Relaxed point defects in ErTa3O9 (P21/m)

Each is one defect in a periodic cell, named by the atoms that it adds and removes. Nearby atoms may have rearranged, and its site needn't be the most stable one. Unless it was free, the lattice is the bulk crystal's, which may come from another functional.

Er in place of one O atom (Er9O71Ta24, charge +1), loosely relaxed in r2SCAN:
104
Lattice="5.856 -7.5674 6.1608 5.856 7.5674 6.1608 -6.8982 -7.5674 6.3007" pbc="T T T"
O 0.08 0.25 1.995
O -1.75 -1.869 2.586
Ta 1.413 -3.783 3.59
Ta 1.452 -0.055 3.612
O 1.331 1.865 3.667
O 3.362 -4.151 4.125
O 3.357 3.339 4.143
O -3.039 -4.21 4.175
O -0.574 -3.519 4.25
O 1.978 -1.886 4.396
Er 4.349 -1.886 4.7
O 1.355 -4.084 5.803
O 1.391 0.31 5.81
O 5.339 -5.681 5.923
Er -3.342 -5.643 5.944
Er 3.038 -5.647 5.865
Er 3.027 1.892 5.866
O 5.341 1.941 5.937
O -1.035 -5.663 5.984
Ta -0.52 -7.553 6.236
Ta 5.848 -7.563 6.196
Ta -0.54 -3.779 6.235
Ta 5.844 3.826 6.178
O 3.95 -0.318 6.438
O -0.066 -1.874 6.504
O 3.953 -7.85 6.621
O 3.945 -3.414 6.573
O 3.952 4.105 6.625
O -2.419 -7.862 6.682
O -2.43 -3.47 6.671
Er 2.135 -1.858 6.755
O 3.668 -5.636 8.145
O -0.424 -7.355 8.221
O -2.787 -5.626 8.198
O -0.471 -3.978 8.235
O 5.907 -3.958 8.183
O -0.471 0.226 8.236
O 5.882 0.202 8.196
O 3.671 1.892 8.151
O 5.93 3.598 8.155
O 2.02 -7.999 8.258
O 1.965 -3.369 8.302
O 1.98 -0.344 8.308
O -4.368 -7.986 8.372
O 4.01 -1.857 8.7
O -2.286 -9.47 8.837
Ta -2.461 -7.482 8.82
Ta 3.957 -7.534 8.809
Ta 3.908 -3.78 8.833
Ta 3.948 3.804 8.809
Ta -2.446 -3.785 8.901
Ta 3.9 0.052 8.883
Ta 7.269 -3.801 9.745
Ta 0.897 -11.318 9.771
Ta 0.896 -7.554 9.772
Ta 0.846 -3.763 9.846
Ta 7.259 -0.025 9.752
O 7.121 1.911 9.803
O 0.69 -5.661 9.915
Ta 0.833 0.023 9.85
O 2.812 -7.087 10.327
O 9.183 0.465 10.277
O 1.064 -9.434 10.429
O 5.264 -7.786 10.419
O 2.804 -4.217 10.37
O 5.246 -3.569 10.401
O 7.52 -1.89 10.402
O 5.239 -0.198 10.426
O 2.803 0.478 10.402
O -1.137 -11.184 10.452
O -1.244 -7.66 10.497
O -1.124 -3.517 10.493
O 1.147 -1.866 10.47
O 7.234 -4.075 11.939
O 7.232 0.307 11.932
O 0.885 -11.583 11.989
O 0.878 -7.286 11.966
O 0.845 -4.061 12.015
O 0.843 0.314 12.024
Er 2.522 -5.664 12.077
O 4.829 -5.656 12.136
Ta 5.32 -7.535 12.374
Ta 5.346 -3.759 12.359
Ta -0.964 -11.427 12.534
O -0.654 -9.433 12.604
Ta -0.954 -7.451 12.551
O 5.832 -1.879 12.642
Er 8.147 -1.869 12.663
Er 1.773 -9.453 12.757
O 3.431 -7.857 12.833
O 3.437 -3.482 12.831
O -0.528 -1.871 12.753
Er 1.764 -1.876 12.753
O 3.074 -5.71 14.337
O 5.436 -3.998 14.35
O 7.868 -3.304 14.413
O 1.455 -10.909 14.499
O 1.434 -8.015 14.487
O 1.477 -3.326 14.5
O 3.517 -9.451 14.948
Ta 3.44 -3.868 14.931
Ta 3.409 -7.563 15.05
O 6.563 -5.647 16.087
O 4.72 -7.78 16.652

Er in place of one O atom (Er9O71Ta24, charge +3), loosely relaxed in r2SCAN:
104
Lattice="5.856 -7.5674 6.1608 5.856 7.5674 6.1608 -6.8982 -7.5674 6.3007" pbc="T T T"
O 0.08 0.26 1.99
O -1.76 -1.87 2.565
Ta 1.385 -3.789 3.573
Ta 1.423 -0.042 3.586
O 1.415 1.856 3.693
O 3.377 -4.13 4.103
O -3.048 -4.206 4.187
O -0.579 -3.521 4.245
O 3.363 3.359 4.156
O 1.932 -1.88 4.36
Er 4.256 -1.885 4.715
O 1.355 -4.07 5.794
O 1.386 0.298 5.798
O 5.348 -5.657 5.893
Er -3.342 -5.648 5.934
Er 3.042 -5.637 5.868
Er 3.016 1.902 5.892
O 5.335 1.924 5.905
O -1.045 -5.673 5.986
Ta 5.847 -7.566 6.188
Ta -0.545 -3.785 6.234
Ta 5.841 3.825 6.177
Ta 5.952 -3.881 6.282
Ta 5.932 0.131 6.262
O 3.956 -0.335 6.399
O 3.986 -3.391 6.522
O -0.088 -1.877 6.501
O 3.951 -7.821 6.619
O 3.946 4.08 6.633
O -2.412 -7.877 6.698
O -2.438 -3.495 6.697
Er 2.102 -1.862 6.763
O 3.679 -5.619 8.147
O -0.42 -7.357 8.208
O -0.463 -3.98 8.234
O 5.938 -4.019 8.192
O -0.462 0.232 8.228
O 5.902 0.232 8.178
O 3.671 1.878 8.151
O 5.921 3.587 8.154
O -4.377 -7.965 8.347
O 2.013 -7.998 8.259
O -2.762 -5.649 8.276
O 1.984 -3.38 8.301
O 1.991 -0.345 8.308
O 4.038 -1.86 8.681
Ta -2.437 -7.477 8.758
Ta 3.942 -7.531 8.81
O -2.293 -1.876 8.797
Ta 3.928 3.802 8.816
O -2.34 -9.476 8.86
Ta -2.437 -3.757 8.911
Ta 3.904 -3.778 8.86
Ta 3.895 0.047 8.893
Ta 7.285 -0.03 9.749
Ta 0.878 -11.309 9.785
Ta 0.886 -7.566 9.774
Ta 0.843 -3.769 9.844
Ta 7.292 -3.784 9.768
Ta 0.833 0.028 9.847
O 7.146 1.916 9.807
O 0.697 -5.669 9.927
O 2.809 -7.094 10.333
O 9.186 0.47 10.274
O 5.269 -7.792 10.404
O 2.81 -4.203 10.387
O 5.265 -3.561 10.401
O 7.53 -1.886 10.407
O 5.259 -0.205 10.411
O 2.809 0.467 10.41
O -1.144 -11.115 10.476
O 1.102 -9.433 10.453
O -1.242 -7.731 10.476
O -1.128 -3.532 10.494
O 1.13 -1.867 10.456
O 7.233 -4.076 11.946
O 7.24 0.315 11.931
O 0.876 -11.595 12.015
O 0.855 -7.281 11.987
O 0.836 -4.059 12.014
O 0.84 0.312 12.02
Er 2.513 -5.667 12.07
O 4.823 -5.653 12.127
Ta 5.316 -7.531 12.372
Ta 5.35 -3.761 12.37
Ta 5.366 0.013 12.374
O -0.683 -9.439 12.577
O 5.835 -1.881 12.637
Er 1.787 -9.449 12.733
O -0.555 -1.87 12.734
Er 1.755 -1.876 12.736
Er 8.163 -1.873 12.687
O 3.428 -7.851 12.84
O 3.434 -3.479 12.853
O 3.089 -5.702 14.347
O 5.41 -3.996 14.365
O 7.85 -3.311 14.422
O 1.468 -10.881 14.52
O 1.453 -8.031 14.493
O 1.456 -3.336 14.485
Ta 3.418 -3.884 14.92
Ta 3.418 -7.565 15.048
O 6.565 -5.64 16.099
O 4.714 -7.757 16.649

Er in place of one O atom (Er9O71Ta24, charge +5), loosely relaxed in r2SCAN:
104
Lattice="5.856 -7.5674 6.1608 5.856 7.5674 6.1608 -6.8982 -7.5674 6.3007" pbc="T T T"
Ta 0.021 -0.024 0.023
O 0.248 0.057 2.048
O -1.756 -1.892 2.539
Ta 1.36 -3.762 3.517
O 3.212 0.168 3.687
Ta 1.225 0.053 3.781
O 3.344 -4.094 4.055
O 3.316 3.287 4.079
O -3.054 -4.225 4.161
O -0.594 -3.525 4.211
O 1.833 -1.89 4.303
Er 4.172 -1.865 4.645
O 1.344 -4.073 5.773
O 1.326 0.318 5.776
O 5.319 1.898 5.841
O -1.056 -5.684 5.929
O 5.396 -5.674 5.926
Er -3.353 -5.629 5.901
Er 3.057 -5.608 5.871
Er 3.037 1.935 5.887
Ta 5.824 3.803 6.143
Ta -0.548 -3.796 6.186
Ta 5.928 0.113 6.243
Ta 5.932 -3.856 6.257
O 3.939 -0.348 6.346
O 3.973 -3.396 6.453
O -0.093 -1.879 6.517
O 3.93 4.06 6.585
O 3.997 -7.815 6.658
O -2.443 -3.477 6.679
O -2.422 -7.857 6.756
Er 2.097 -1.909 6.785
O 5.887 0.233 8.15
O 3.65 1.862 8.12
O 5.897 3.55 8.115
O -0.324 -7.295 8.154
O -2.757 -5.66 8.171
O 3.772 -5.644 8.174
O -0.478 -4.011 8.193
O 5.928 -3.939 8.176
O 2.048 -8.008 8.253
O 1.989 -3.465 8.262
O 1.958 -0.32 8.274
O -0.488 0.24 8.273
O 3.974 -1.867 8.623
Ta -2.21 -7.436 8.684
O -2.483 -9.4 8.775
Ta 3.938 -7.564 8.816
O -2.294 -1.872 8.829
Ta 3.913 3.782 8.797
Ta -2.448 -3.766 8.859
Ta 3.904 -3.792 8.871
Ta 3.876 0.035 8.851
Ta 7.287 -3.712 9.738
Ta 7.277 0.007 9.723
Ta 0.864 -11.317 9.772
Ta 0.934 -7.591 9.783
O 7.074 -5.662 9.849
Ta 0.813 -3.822 9.792
O 7.141 1.921 9.79
O 0.688 -5.694 9.921
Ta 0.851 0.017 9.854
O 2.802 -7.093 10.335
O 9.185 0.474 10.311
O -1.177 -11.057 10.437
O 1.138 -9.454 10.437
O -1.146 -7.794 10.415
O 2.798 -4.201 10.383
O 5.247 -3.517 10.403
O 1.124 -1.898 10.394
O 7.542 -1.868 10.407
O 5.261 -0.246 10.366
O 2.815 0.415 10.406
O 5.171 -7.821 10.471
O -1.155 -3.575 10.453
O 7.243 -4.059 11.925
O 7.238 0.332 11.933
O 0.858 -11.578 11.985
O 0.857 -7.29 11.99
O 0.83 -4.073 11.967
Er 2.504 -5.662 12.067
O 4.828 -5.664 12.141
O 0.905 0.238 12.115
Ta 5.386 0.012 12.284
Ta 5.378 -3.775 12.354
Ta 5.238 -7.551 12.485
O -0.684 -9.429 12.561
Er 1.776 -2.016 12.557
O 5.82 -1.872 12.639
Er 1.76 -9.457 12.708
O -0.535 -1.912 12.682
Er 8.172 -1.874 12.683
O 3.435 -3.507 12.829
O 3.39 -7.849 12.856
O 3.085 -5.696 14.369
O 5.394 -3.99 14.359
O 1.425 -3.31 14.421
O 7.841 -3.325 14.403
O 1.462 -10.853 14.486
O 1.455 -8.012 14.499
Ta 3.4 -3.877 14.882
Ta 3.391 -7.571 15.099
O 6.559 -5.658 16.149
O 4.736 -7.766 16.69

Er in place of one O atom (Er9O71Ta24, charge +2, atomic moments summing to 0.8 μB), loosely relaxed in r2SCAN:
104
Lattice="5.856 -7.5674 6.1608 5.856 7.5674 6.1608 -6.8982 -7.5674 6.3007" pbc="T T T"
O 0.077 0.255 1.992
O -1.755 -1.87 2.576
Ta 1.4 -3.787 3.583
Ta 1.436 -0.046 3.601
O 1.366 1.863 3.674
O 3.368 -4.14 4.116
O 3.362 3.344 4.149
O -3.043 -4.21 4.179
O -0.576 -3.52 4.247
O 1.95 -1.881 4.38
Er 4.284 -1.887 4.701
O 1.356 -4.077 5.797
O 1.387 0.308 5.806
O 5.343 -5.669 5.907
Er -3.338 -5.646 5.943
Er 3.039 -5.642 5.866
Er 3.023 1.896 5.878
O 5.341 1.929 5.923
O -1.036 -5.666 5.983
Ta -0.507 -7.553 6.229
Ta 5.848 -7.567 6.193
Ta -0.541 -3.78 6.233
Ta 5.845 3.823 6.177
Ta 5.948 -3.874 6.258
Ta 5.939 0.122 6.258
O 3.956 -0.332 6.417
O 3.969 -3.401 6.547
O -0.074 -1.874 6.504
O 3.952 -7.836 6.619
O 3.951 4.092 6.627
O -2.415 -7.864 6.688
O -2.432 -3.477 6.679
Er 2.119 -1.858 6.764
O 3.674 -5.627 8.144
O 3.673 1.884 8.149
O -0.422 -7.358 8.218
O -2.774 -5.632 8.226
O -0.466 -3.975 8.234
O 5.924 -3.985 8.185
O -0.468 0.227 8.234
O 5.892 0.216 8.186
O 5.926 3.591 8.154
O 2.017 -7.999 8.258
O 1.974 -3.378 8.3
O 1.985 -0.341 8.309
O -4.374 -7.977 8.361
O 4.021 -1.858 8.691
O -2.311 -9.474 8.844
Ta -2.454 -7.48 8.797
Ta 3.948 -7.532 8.809
Ta 3.907 -3.778 8.844
Ta 3.94 3.803 8.811
Ta -2.441 -3.773 8.905
Ta 3.899 0.05 8.89
Ta 0.89 -11.311 9.777
Ta 0.891 -7.562 9.774
Ta 0.845 -3.767 9.845
Ta 7.283 -3.792 9.756
Ta 0.831 0.028 9.849
Ta 7.271 -0.027 9.752
O 7.132 1.912 9.802
O 0.69 -5.666 9.923
O 2.809 -7.088 10.329
O 9.184 0.468 10.277
O 1.088 -9.434 10.444
O 5.264 -7.789 10.413
O 2.806 -4.213 10.375
O 5.255 -3.565 10.399
O 7.528 -1.888 10.405
O 5.249 -0.2 10.419
O 2.805 0.475 10.406
O -1.141 -11.144 10.471
O -1.243 -7.701 10.495
O -1.127 -3.526 10.494
O 1.139 -1.867 10.462
O 7.235 -4.075 11.94
O 7.236 0.31 11.93
O 0.882 -11.59 12.006
O 0.866 -7.284 11.98
O 0.841 -4.061 12.015
O 0.841 0.314 12.022
Er 2.518 -5.666 12.075
O 4.826 -5.655 12.132
Ta 5.317 -7.533 12.375
Ta 5.348 -3.76 12.364
O -0.669 -9.437 12.59
O 5.835 -1.88 12.638
Er 1.784 -9.45 12.75
O -0.54 -1.872 12.743
Er 1.763 -1.876 12.745
Er 8.156 -1.87 12.673
O 3.429 -7.854 12.834
O 3.436 -3.484 12.837
O 3.078 -5.709 14.341
O 5.425 -3.996 14.358
O 7.861 -3.308 14.416
O 1.462 -10.894 14.509
O 1.441 -8.022 14.49
O 1.466 -3.33 14.493
Ta 3.43 -3.876 14.925
O 3.534 -9.447 14.952
Ta 3.411 -7.564 15.05
O 6.56 -5.642 16.094
O 4.715 -7.77 16.652

Er in place of one O atom (Er9O71Ta24, charge +4, atomic moments summing to 0.7 μB), loosely relaxed in r2SCAN:
104
Lattice="5.856 -7.5674 6.1608 5.856 7.5674 6.1608 -6.8982 -7.5674 6.3007" pbc="T T T"
O 0.07 0.237 2.006
O -1.77 -1.87 2.562
Ta 1.386 -3.781 3.577
Ta 1.324 -0.021 3.606
O 1.491 1.843 3.692
O 3.377 -4.13 4.098
O -3.045 -4.204 4.192
O -0.574 -3.502 4.249
O 3.363 3.383 4.171
O 1.948 -1.859 4.358
Er 4.278 -1.943 4.711
O 1.36 -4.062 5.789
O 1.367 0.301 5.755
O 5.357 -5.667 5.901
Er -3.341 -5.64 5.938
Er 3.05 -5.628 5.87
O 5.319 1.925 5.901
O -1.044 -5.67 5.98
Er 3.008 1.965 5.954
Ta 5.842 -7.577 6.177
Ta -0.541 -3.778 6.239
Ta 5.851 3.818 6.181
Ta 5.968 -3.897 6.297
O 3.938 -0.339 6.322
Ta 5.909 0.127 6.252
O 3.996 -3.407 6.514
O -0.086 -1.869 6.505
O 3.949 -7.82 6.62
O 3.945 4.069 6.643
O -2.405 -7.875 6.709
O -2.436 -3.503 6.706
Er 2.108 -1.856 6.759
O 3.679 -5.619 8.149
O -0.4 -7.345 8.187
O -0.458 -3.973 8.237
O 5.948 -4.041 8.204
O -0.465 0.243 8.236
O 5.89 0.228 8.162
O 3.669 1.872 8.162
O 5.921 3.585 8.16
O 2.009 -8.003 8.253
O -2.746 -5.652 8.309
O 1.988 -3.378 8.299
O 1.988 -0.328 8.303
O -4.35 -7.935 8.438
Ta -2.375 -7.491 8.705
O 4.034 -1.854 8.651
Ta 3.916 -7.529 8.804
O -2.289 -1.87 8.794
Ta 3.934 3.81 8.826
O -2.329 -9.486 8.855
Ta -2.43 -3.753 8.92
Ta 3.904 -3.777 8.859
Ta 3.888 0.047 8.906
Ta 7.288 -0.017 9.729
Ta 0.879 -11.317 9.782
Ta 0.886 -7.566 9.772
Ta 0.847 -3.769 9.842
Ta 7.301 -3.756 9.77
O 7.144 1.918 9.801
O 0.69 -5.668 9.929
Ta 0.84 0.022 9.861
O 2.792 -7.097 10.332
O 9.187 0.47 10.272
O 1.085 -9.437 10.438
O 5.241 -7.795 10.406
O 2.812 -4.206 10.383
O 5.268 -3.555 10.396
O 7.53 -1.879 10.399
O 5.267 -0.212 10.401
O 2.813 0.45 10.429
O -1.141 -11.142 10.474
O -1.272 -7.723 10.451
O -1.124 -3.525 10.498
O 1.138 -1.869 10.465
O 7.227 -4.064 11.94
O 7.249 0.322 11.928
O 0.884 -11.59 12.018
O 0.833 -7.294 11.971
O 0.837 -4.063 12.02
O 0.845 0.3 12.05
Er 2.5 -5.67 12.062
O 4.819 -5.651 12.121
Ta 5.393 0.024 12.346
Ta 5.301 -7.522 12.411
Ta 5.336 -3.752 12.366
O -0.698 -9.449 12.562
O 5.831 -1.875 12.635
Er 1.782 -9.453 12.721
O -0.554 -1.874 12.748
Er 8.165 -1.882 12.69
O 3.422 -7.854 12.825
Er 1.749 -1.876 12.752
O 3.427 -3.479 12.851
O 3.079 -5.71 14.336
O 5.41 -4.012 14.358
O 7.85 -3.328 14.418
O 1.471 -10.874 14.522
O 1.453 -8.026 14.482
O 1.455 -3.329 14.488
Ta 3.419 -3.902 14.91
Ta 3.413 -7.567 15.054
O 6.573 -5.651 16.119
O 4.72 -7.766 16.656

Er in place of one Ta atom (Er9O72Ta23, charge -1, atomic moments summing to 0.9 μB), loosely relaxed in r2SCAN:
104
Lattice="5.856 -7.5674 6.1608 5.856 7.5674 6.1608 -6.8982 -7.5674 6.3007" pbc="T T T"
O -1.74 -1.887 2.555
Ta 1.443 -3.783 3.577
Er 1.364 -0.128 3.572
O 1.391 2 3.714
O 3.361 -4.301 4.11
O 3.458 0.561 4.123
O 3.333 3.383 4.118
O -3.03 -4.237 4.196
O -0.578 -3.582 4.238
O 1.797 -2.082 4.378
Er -3.334 -5.682 5.939
Er 3.043 -5.706 5.866
O 5.347 -5.668 5.888
O 1.361 -4.183 5.851
O 1.357 0.329 5.899
Er 3.021 1.901 5.857
O 5.36 1.894 5.925
O -1.038 -5.676 5.978
Ta 5.843 -0.004 6.148
Ta 5.84 -7.564 6.186
Ta -0.503 -3.795 6.215
Ta -0.508 -0.006 6.213
Ta 5.858 3.786 6.166
O -0.022 -1.904 6.468
O -2.385 -7.89 6.581
O 3.928 -7.883 6.566
O 3.962 -3.486 6.611
Er 2.295 -1.901 6.553
O 3.946 -0.299 6.608
O 3.96 4.076 6.603
O -2.416 -3.484 6.679
O 5.817 -7.246 8.098
O 3.611 -5.666 8.14
O 5.927 -4.015 8.15
O 5.924 0.192 8.139
O 5.949 3.593 8.143
O -4.231 -8.046 8.228
O -0.45 -7.36 8.205
O -2.699 -5.655 8.201
O -0.444 -3.959 8.218
O -0.453 0.181 8.23
O 3.681 1.896 8.157
O 1.985 -8.039 8.266
O 1.999 -3.324 8.285
O 2.006 -0.474 8.3
O 4.107 -1.902 8.741
O -2.211 -9.473 8.813
Ta 3.898 -7.549 8.814
Ta 3.916 -3.803 8.815
O -2.292 -1.89 8.8
Ta 3.919 0.016 8.822
Ta 3.947 3.777 8.816
Ta -2.463 -7.552 8.859
Ta -2.427 -3.779 8.855
Ta 7.243 -3.692 9.701
Ta 7.25 0.001 9.722
Ta 0.898 -11.334 9.811
Ta 0.859 -7.573 9.805
Ta 0.87 -3.774 9.813
Ta 0.852 -0.007 9.811
O 7.074 1.881 9.825
O 0.656 -5.667 9.874
O 2.744 -7.066 10.336
O 2.801 0.479 10.345
O 9.178 0.462 10.262
O 2.8 -4.243 10.359
O 5.258 -3.599 10.397
O 7.537 -1.865 10.414
O 5.252 -0.198 10.392
O -1.104 -11.144 10.478
O 1.163 -9.456 10.477
O -1.1 -7.818 10.483
O 5.087 -7.779 10.459
O -1.135 -3.578 10.478
O 1.124 -1.892 10.469
O 7.241 0.283 11.923
O 0.858 -11.655 12.009
O 0.842 -7.257 12.02
O 0.851 -4.086 12.008
O 7.242 -4.034 11.966
O 0.836 0.304 11.982
Er 2.53 -5.68 12.122
O 4.839 -5.665 12.154
Ta -1.046 -11.357 12.445
Ta 5.348 -3.791 12.401
Ta 5.342 0.004 12.386
O 5.833 -1.89 12.63
O -0.539 -9.467 12.721
Er 1.778 -9.44 12.74
O -0.538 -1.884 12.73
Er 1.797 -1.891 12.718
Er 8.139 -1.893 12.672
O 3.446 -3.488 12.84
O 3.416 -7.836 12.868
O 3.161 -5.671 14.374
O 5.432 -3.977 14.379
O 7.877 -3.326 14.438
O 1.477 -10.884 14.471
O 1.47 -8.026 14.492
O 1.506 -3.33 14.495
Ta 3.41 -7.542 15.036
Ta 3.428 -3.787 15.047
O 6.569 -5.665 16.029
O 4.711 -7.764 16.633

Ta in place of one O atom (Er8O71Ta25, charge +1), loosely relaxed in r2SCAN:
104
Lattice="5.856 -7.5674 6.1608 5.856 7.5674 6.1608 -6.8982 -7.5674 6.3007" pbc="T T T"
O 0.159 0.18 1.986
O -1.722 -1.965 2.508
Ta 1.472 -0.108 3.547
Ta 1.387 -3.781 3.564
O 3.325 -4.237 4.126
O 3.273 0.548 4.055
O 3.272 3.235 4.054
O -3.057 -4.242 4.199
O -0.604 -3.598 4.249
O -0.583 -0.289 4.233
O 1.66 -1.931 4.287
O 1.321 0.384 5.728
Er 3.043 -5.676 5.811
O 1.384 -4.1 5.779
Er -3.338 -5.676 5.945
O 5.34 -5.676 5.946
Er 3.044 1.892 5.883
O 5.361 1.892 5.916
O -1.023 -5.675 5.98
Ta -0.505 -7.542 6.228
Ta -0.505 -3.807 6.228
Ta 5.83 -0.001 6.163
Ta 5.83 3.786 6.164
Ta -6.884 -7.554 6.309
Ta -0.528 -0.09 6.282
O 0.026 -1.919 6.524
Er 2.323 -1.916 6.547
O 3.929 -0.275 6.558
O 3.929 4.058 6.558
O -2.391 -7.887 6.664
O 3.945 -7.798 6.663
O 3.945 -3.553 6.662
O -2.391 -3.464 6.663
O 6.014 -3.962 8.147
O 5.927 0.218 8.143
O 3.67 1.892 8.134
O 5.928 3.566 8.142
O -0.441 -7.333 8.219
O -2.691 -5.676 8.178
O -0.441 -4.018 8.219
O -0.448 0.176 8.233
O -4.319 -8.031 8.28
O 1.983 -8.015 8.273
O 1.982 -3.337 8.272
O 1.997 -0.432 8.257
O 3.992 -5.675 8.487
O 4.133 -1.819 8.67
O -2.258 -9.461 8.818
Ta 3.92 -7.648 8.818
Ta 3.919 -3.704 8.819
O -2.257 -1.89 8.818
Ta 3.918 0.044 8.826
Ta 3.918 3.74 8.826
Ta -2.427 -7.55 8.851
Ta -2.427 -3.801 8.85
Ta 7.327 -3.677 9.708
Ta 7.243 -0.004 9.725
Ta 0.869 -11.344 9.805
Ta 0.86 -7.579 9.816
Ta 0.859 -3.771 9.816
Ta 0.868 -0.007 9.804
O 7.106 1.892 9.822
O 0.75 -5.675 9.914
Ta 5.394 -5.68 10.172
O 9.181 0.452 10.287
O 2.8 -7.166 10.381
O 2.798 -4.183 10.382
O 5.271 -3.501 10.396
O 7.514 -1.854 10.448
O 5.251 -0.187 10.41
O 2.799 0.458 10.359
O -1.134 -11.17 10.484
O 1.116 -9.465 10.457
O -1.152 -7.74 10.466
O -1.153 -3.611 10.467
O 1.116 -1.886 10.457
O 7.179 -4.164 11.893
O 7.24 0.315 11.94
O 0.85 -11.655 12.006
O 0.837 -7.287 12.009
O 0.837 -4.064 12.01
O 0.851 0.303 12.006
Er 2.446 -5.675 12.117
O 4.831 -5.674 12.178
Ta 5.33 -3.693 12.446
Ta -1.029 -11.364 12.47
O -0.573 -9.458 12.69
Er 1.761 -9.449 12.719
O -0.573 -1.893 12.691
Er 1.762 -1.902 12.719
O 5.882 -1.863 12.686
Er 8.179 -1.869 12.709
O 3.433 -7.862 12.835
O 3.434 -3.488 12.836
O 1.536 -10.888 14.441
O 3.155 -5.676 14.378
O 5.409 -3.96 14.394
O 7.853 -3.352 14.419
O 1.48 -8.031 14.501
O 1.48 -3.32 14.502
Ta 3.403 -7.562 15.06
Ta 3.403 -3.79 15.06
O 6.557 -5.676 16.035
O 4.722 -7.749 16.644

Ta in place of one O atom (Er8O71Ta25, charge +3), loosely relaxed in r2SCAN:
104
Lattice="5.856 -7.5674 6.1608 5.856 7.5674 6.1608 -6.8982 -7.5674 6.3007" pbc="T T T"
O -1.684 -1.951 2.561
Ta 1.394 -3.796 3.568
Ta 1.502 -0.119 3.574
O 3.324 -4.251 4.137
O 3.276 0.547 4.064
O 3.275 3.236 4.063
O -3.047 -4.239 4.213
O -0.597 -3.609 4.251
O 1.657 -1.926 4.277
O 1.383 -4.083 5.797
O 1.365 0.338 5.753
Er 3.052 -5.676 5.883
O 5.341 -5.676 5.948
Er 3.056 1.892 5.909
O 5.377 1.892 5.94
Er -3.343 -5.676 5.966
O -1.029 -5.676 5.982
Ta -0.511 -7.535 6.218
Ta -0.511 -3.816 6.218
Ta 5.842 -0.004 6.181
Ta 5.842 3.788 6.181
Ta -0.497 -0.067 6.316
O -0.019 -1.886 6.461
Er 2.316 -1.884 6.519
O 3.943 -0.281 6.587
O 3.942 4.063 6.587
O -2.397 -7.881 6.686
O 3.971 -7.852 6.67
O -2.397 -3.471 6.686
O 3.971 -3.499 6.67
O -0.448 -7.362 8.215
O 5.988 -7.139 8.238
O -2.689 -5.676 8.205
O 5.988 -4.213 8.238
O -0.448 -3.988 8.215
O 5.934 0.228 8.151
O -0.433 0.252 8.223
O 3.668 1.891 8.152
O 5.934 3.555 8.151
O -4.343 -8.07 8.309
O 1.947 -8.08 8.266
O 3.796 -5.676 8.304
O 1.947 -3.271 8.266
O 2.011 -0.444 8.276
O 4.172 -1.833 8.722
O -2.247 -9.483 8.806
Ta 3.833 -7.671 8.794
Ta -2.421 -7.566 8.85
Ta -2.421 -3.785 8.849
Ta 3.833 -3.681 8.794
O -2.246 -1.868 8.806
Ta 3.932 0.046 8.832
Ta 3.932 3.737 8.832
Ta 7.357 -3.664 9.735
Ta 7.25 0.013 9.729
Ta 0.903 -11.348 9.822
Ta 0.827 -7.586 9.82
Ta 5.452 -5.676 9.784
Ta 0.827 -3.765 9.819
Ta 0.903 -0.004 9.821
O 7.083 1.892 9.84
O 0.714 -5.675 9.902
O 9.18 0.467 10.298
O 5.268 -7.751 10.382
O 2.761 -7.172 10.352
O 2.76 -4.178 10.353
O 5.267 -3.601 10.382
O 7.513 -1.858 10.438
O 5.259 -0.176 10.412
O 2.808 0.454 10.374
O -1.127 -11.183 10.506
O 1.093 -9.472 10.472
O -1.17 -7.761 10.48
O -1.17 -3.591 10.481
O 1.093 -1.879 10.472
O 4.87 -5.676 11.799
O 7.221 -4.122 11.914
O 0.866 -11.642 12.04
O 0.836 -7.298 12.004
O 0.836 -4.053 12.004
O 0.866 0.29 12.039
O 7.239 0.3 11.958
Er 2.471 -5.675 12.074
Ta -1.017 -11.362 12.448
Ta -1.017 0.011 12.447
Ta 5.359 -3.717 12.477
O 5.837 -1.897 12.621
Er 1.775 -9.431 12.72
Er 1.776 -1.92 12.721
Er 8.172 -1.9 12.681
O -0.559 -9.484 12.784
O 3.457 -7.815 12.824
O 3.457 -3.536 12.824
O -0.559 -1.867 12.783
O 3.174 -5.675 14.355
O 5.423 -4.035 14.384
O 7.867 -3.34 14.437
O 1.513 -10.847 14.47
O 1.489 -8.008 14.504
O 1.489 -3.342 14.504
Ta 3.391 -7.542 15.068
Ta 3.391 -3.809 15.069
O 6.563 -5.676 16.089
O 4.729 -7.736 16.666
